Relaxed crystal structures

K2Ga2O(BO3)2 (P321), relaxed in HSE06:
{"group": "P321", "cell": {"a": 8.603, "c": 8.784}, "sites": [["K", "3e", 0.3175, 0, 0], ["K", "3f", 0.3536, 0, 0.5], ["Ga", "2c", 0, 0, 0.2961], ["Ga", "2d", "1/3", "2/3", 0.2252], ["Ga", "2d", "2/3", "1/3", 0.1847], ["B", "6g", 0.3346, 0.3352, 0.2568], ["O", "6g", 0.2275, 0.1564, 0.2237], ["O", "6g", 0.2597, 0.4383, 0.2953], ["O", "6g", 0.518, 0.4143, 0.2531], ["O", "1b", 0, 0, 0.5], ["O", "2d", "1/3", "2/3", 1.0204]]}

SrGaO(BO3) (P-6), relaxed in r2SCAN:
{"group": "P-6", "cell": {"a": 4.99, "c": 3.833}, "sites": [["Ga", "1a", 0, 0, 0], ["O", "1b", 0, 0, 0.5], ["B", "1c", "1/3", "2/3", 0], ["Sr", "1f", "2/3", "1/3", 0.5], ["O", "3j", 0.3695, 0.4117, 0]]}

SrGaO(BO3) (R3), relaxed in HSE06:
{"group": "R3", "cell": {"a": 8.702, "c": 11.389}, "sites": [["Sr", "9b", 0.0006, 0.6935, 0], ["Ga", "9b", 0.0037, 0.3346, 0.8337], ["B", "3a", 0, 0, 0.188], ["B", "3a", 0, 0, 0.4953], ["B", "3a", 0, 0, 0.8179], ["O", "9b", 0.0044, 0.2938, 0.0003], ["O", "9b", 0.0722, 0.8922, 0.8183], ["O", "9b", 0.0738, 0.8928, 0.1873], ["O", "9b", 0.0815, 0.8993, 0.4955]]}

Na2Ga2O(BO3)2 (Ama2), relaxed in HSE06:
{"group": "Ama2", "cell": {"a": 15.518, "b": 8.449, "c": 4.809}, "sites": [["Na", "4a", 0, 0, 0], ["Na", "4b", 0.25, 0.0151, 0.0324], ["Ga", "8c", 0.1392, 0.3181, 0.9933], ["B", "8c", 0.1061, 0.1493, 0.5186], ["O", "4b", 0.25, 0.3087, 0.8741], ["O", "8c", 0.0802, 0.2797, 0.6665], ["O", "8c", 0.1119, 0.0068, 0.6574], ["O", "8c", 0.1246, 0.153, 0.2406]]}

CaGa2O(BO3)2 (Ama2), relaxed in HSE06:
{"group": "Ama2", "cell": {"a": 16.138, "b": 8.394, "c": 4.849}, "sites": [["Ca", "4a", 0, 0, 0], ["Ga", "8c", 0.1434, 0.3233, 0.9939], ["B", "8c", 0.0974, 0.1555, 0.5028], ["O", "4b", 0.25, 0.3248, 0.9289], ["O", "8c", 0.0862, 0.2887, 0.6625], ["O", "8c", 0.0954, 0.0088, 0.628], ["O", "8c", 0.1012, 0.1646, 0.2217]]}

Li2Ga2O(BO3)2 (Ama2), relaxed in r2SCAN:
{"group": "Ama2", "cell": {"a": 15.377, "b": 8.36, "c": 4.821}, "sites": [["Li", "8c", 0.055, 0.2524, 0.01], ["Ga", "8c", 0.142, 0.5956, 0.0069], ["B", "8c", 0.0963, 0.4194, 0.4956], ["O", "4b", 0.25, 0.6626, 0.0497], ["O", "8c", 0.1057, 0.556, 0.6468], ["O", "8c", 0.0734, 0.2736, 0.6147], ["O", "8c", 0.102, 0.4246, 0.2118]]}

Li2Ga2O(BO3)2 (C2), relaxed in HSE06:
{"group": "C2", "cell": {"a": 8.366, "b": 4.829, "c": 8.122, "beta": 105.96}, "sites": [["Li", "4c", 0.7767, 0.01, 0.1097], ["Ga", "4c", 0.4818, 0.0062, 0.2826], ["B", "4c", 0.6313, 0.4962, 0.1909], ["O", "2b", 0, 0.5617, 0.5], ["O", "4c", 0.4998, 0.648, 0.2082], ["O", "4c", 0.7669, 0.6156, 0.1506], ["O", "4c", 0.6279, 0.2137, 0.1992]]}

MgGa2O(BO3)2 (R32), relaxed in r2SCAN:
{"group": "R32", "cell": {"a": 4.703, "c": 23.233}, "sites": [["Mg", "3a", 0, 0, 0], ["Ga", "6c", 0, 0, 0.425], ["B", "6c", 0, 0, 0.7265], ["O", "3b", 0, 0, 0.5], ["O", "18f", 0.3708, 0.3247, 0.0586]]}

MgGa2O(BO3)2 (C2), relaxed in HSE06:
{"group": "C2", "cell": {"a": 8.143, "b": 4.706, "c": 8.231, "beta": 109.4}, "sites": [["Mg", "2a", 0, 0, 0], ["Ga", "4c", 0.4236, 0.9979, 0.2763], ["B", "4c", 0.224, 0.5009, 0.1795], ["O", "2b", 0, 0.4667, 0.5], ["O", "4c", 0.2204, 0.2103, 0.1816], ["O", "4c", 0.0791, 0.6518, 0.1766], ["O", "4c", 0.8671, 0.1422, 0.1694]]}

Li2Ga2O(BO3)2 (P21/m), relaxed in HSE06:
{"group": "P2_1/m", "cell": {"a": 4.834, "b": 15.441, "c": 4.849, "beta": 120.01}, "sites": [["Li", "4f", 1.0047, 0.0568, 0.201], ["Ga", "4f", 0.6872, 0.1411, 0.5367], ["B", "4f", 0.3383, 0.0948, 0.8534], ["O", "2e", 0.8052, 0.25, 0.6289], ["O", "4f", 0.6098, 0.1023, 0.1419], ["O", "4f", 0.0463, 0.0752, 0.8282], ["O", "4f", 0.3504, 0.1008, 0.5782]]}

Li2Ga2O(BO3)2 (C2/c), relaxed in HSE06:
{"group": "C2/c", "cell": {"a": 8.389, "b": 4.842, "c": 15.69, "beta": 100.37}, "sites": [["Li", "8f", 0.1174, 0.1025, 0.0567], ["Ga", "8f", 0.9724, 0.6121, 0.141], ["B", "8f", 0.2893, 0.5958, 0.0948], ["O", "4e", 0, 0.7172, 0.25], ["O", "8f", 0.8004, 0.3759, 0.1024], ["O", "8f", 0.4162, 0.4378, 0.0754], ["O", "8f", 0.1474, 0.4641, 0.1004]]}

Li2Ga2O(BO3)2 (P21/m), relaxed in HSE06:
{"group": "P2_1/m", "cell": {"a": 4.739, "b": 15.428, "c": 4.653, "beta": 116.25}, "sites": [["Li", "2a", 0, 0, 0], ["Li", "2e", 0.2258, 0.25, 0.334], ["Ga", "4f", 0.7623, 0.138, 0.3937], ["B", "4f", 0.3961, 0.102, 0.7403], ["O", "2e", 0.838, 0.25, 0.3335], ["O", "4f", 0.6642, 0.0831, 1.0096], ["O", "4f", 1.104, 0.0887, 0.7252], ["O", "4f", 0.4117, 0.1357, 0.4722]]}
